Relaxed crystal structures

Sb2Te3 (P63mc), relaxed in r2SCAN+rVV10:
{"group": "P6_3mc", "cell": {"a": 4.271, "c": 20.915}, "sites": [["Te", "2b", "1/3", "2/3", 0.0752], ["Sb", "2a", 0, 0, 0.1568], ["Te", "2b", "1/3", "2/3", 0.7516], ["Sb", "2b", "1/3", "2/3", 0.3468], ["Te", "2a", 0, 0, 0.4282]]}

BiSbTe2Se (R3m), relaxed in r2SCAN+rVV10:
{"group": "R3m", "cell": {"a": 4.262, "c": 30.348}, "sites": [["Te", "3a", 0, 0, 0], ["Sb", "3a", 0, 0, 0.4002], ["Te", "3a", 0, 0, 0.7892], ["Bi", "3a", 0, 0, 0.5984], ["Se", "3a", 0, 0, 0.2154]]}

RuSb4 (P21/c), relaxed in r2SCAN+rVV10:
{"group": "P2_1/c", "cell": {"a": 6.438, "b": 5.323, "c": 7.742, "beta": 109.39}, "sites": [["Ru", "2a", 0, 0, 0], ["Sb", "4e", 0.7911, 0.2516, 0.1927], ["Sb", "4e", 0.3084, 0.1741, 0.5848]]}

RuSb4 (P21/c), relaxed in r2SCAN+rVV10:
{"group": "P2_1/c", "cell": {"a": 5.683, "b": 5.629, "c": 7.982, "beta": 100.48}, "sites": [["Ru", "2a", 0, 0, 0], ["Sb", "4e", 0.8156, 0.1963, 0.252], ["Sb", "4e", 0.3538, 0.1833, 0.5757]]}

BiSb3Te6 (R-3m), relaxed in optB86b-vdW:
{"group": "R-3m", "cell": {"a": 8.676, "c": 30.487}, "sites": [["Te", "3a", 0, 0, 0], ["Te", "9e", 0.5, 0, 0], ["Bi", "6c", 0, 0, 0.3999], ["Sb", "18h", 0.5007, 0.4993, 0.3985], ["Te", "6c", 0, 0, 0.2132], ["Te", "18h", 0.5043, 0.4957, 0.2109]]}

BiSb3Te6 (C2/m), relaxed in r2SCAN+rVV10:
{"group": "C2/m", "cell": {"a": 14.938, "b": 8.624, "c": 10.687, "beta": 103.47}, "sites": [["Te", "4i", 0.2478, 0, -0.0029], ["Te", "4g", 0, 0.2448, 0], ["Bi", "4i", 0.4477, 0, 0.186], ["Sb", "4i", 0.9491, 0, 0.2007], ["Sb", "8j", 0.1988, 0.2519, 0.1909], ["Te", "4i", 0.1432, 0, 0.3537], ["Te", "4i", 0.646, 0, 0.3543], ["Te", "8j", 0.3905, 0.2538, 0.3574]]}

BiSb3Te6 (P21/m), relaxed in r2SCAN+rVV10:
{"group": "P2_1/m", "cell": {"a": 13.068, "b": 4.269, "c": 12.217, "beta": 89.67}, "sites": [["Sb", "2e", 0.0273, 0.25, 0.1711], ["Sb", "2e", 0.5342, 0.25, 0.3329], ["Bi", "2e", 0.3564, 0.25, 0.962], ["Sb", "2e", 0.8597, 0.25, 0.5427], ["Te", "2e", 0.0557, 0.25, 0.6366], ["Te", "2e", 0.557, 0.25, 0.8571], ["Te", "2e", 0.2114, 0.25, 0.303], ["Te", "2e", 0.719, 0.25, 0.1989], ["Te", "2e", 0.3687, 0.25, 0.5437], ["Te", "2e", 0.8721, 0.25, 0.952]]}
